Relaxed crystal structures

Dy3U2Ru4 (C2/m), relaxed in r2SCAN:
{"group": "C2/m", "cell": {"a": 10.897, "b": 4.155, "c": 8.859, "beta": 101}, "sites": [["Dy", "2a", 0, 0, 0], ["Dy", "4i", 0.3765, 0, 0.6153], ["U", "4i", 0.324, 0, 0.2231], ["Ru", "4i", 0.0905, 0, 0.6363], ["Ru", "4i", 0.2783, 0, 0.9036]]}

Dy3U2Ru4 (I4/mmm), relaxed in r2SCAN:
{"group": "I4/mmm", "cell": {"a": 3.372, "c": 30.863}, "sites": [["Dy", "2a", 0, 0, 0], ["Dy", "4e", 0, 0, 0.1079], ["U", "4e", 0, 0, 0.2212], ["Ru", "4e", 0, 0, 0.4439], ["Ru", "4e", 0, 0, 0.324]]}

Mn3CoRu2As3 (Amm2), relaxed in r2SCAN:
{"group": "Amm2", "cell": {"a": 3.652, "b": 11.151, "c": 6.273}, "sites": [["Mn", "2a", 0, 0, 0], ["Mn", "4d", 0, 0.2085, 0.3958], ["Co", "2b", 0.5, 0, 0.3357], ["Ru", "4e", 0.5, 0.1275, 0.7174], ["As", "2a", 0, 0, 0.5735], ["As", "4e", 0.5, 0.1616, 0.102]]}

PuTa2Ru3 (P-3m1), relaxed in r2SCAN:
{"group": "P-3m1", "cell": {"a": 4.442, "c": 6.187}, "sites": [["Pu", "1a", 0, 0, 0], ["Ta", "2d", "1/3", "2/3", 0.6536], ["Ru", "1b", 0, 0, 0.5], ["Ru", "2d", "1/3", "2/3", 0.2327]]}
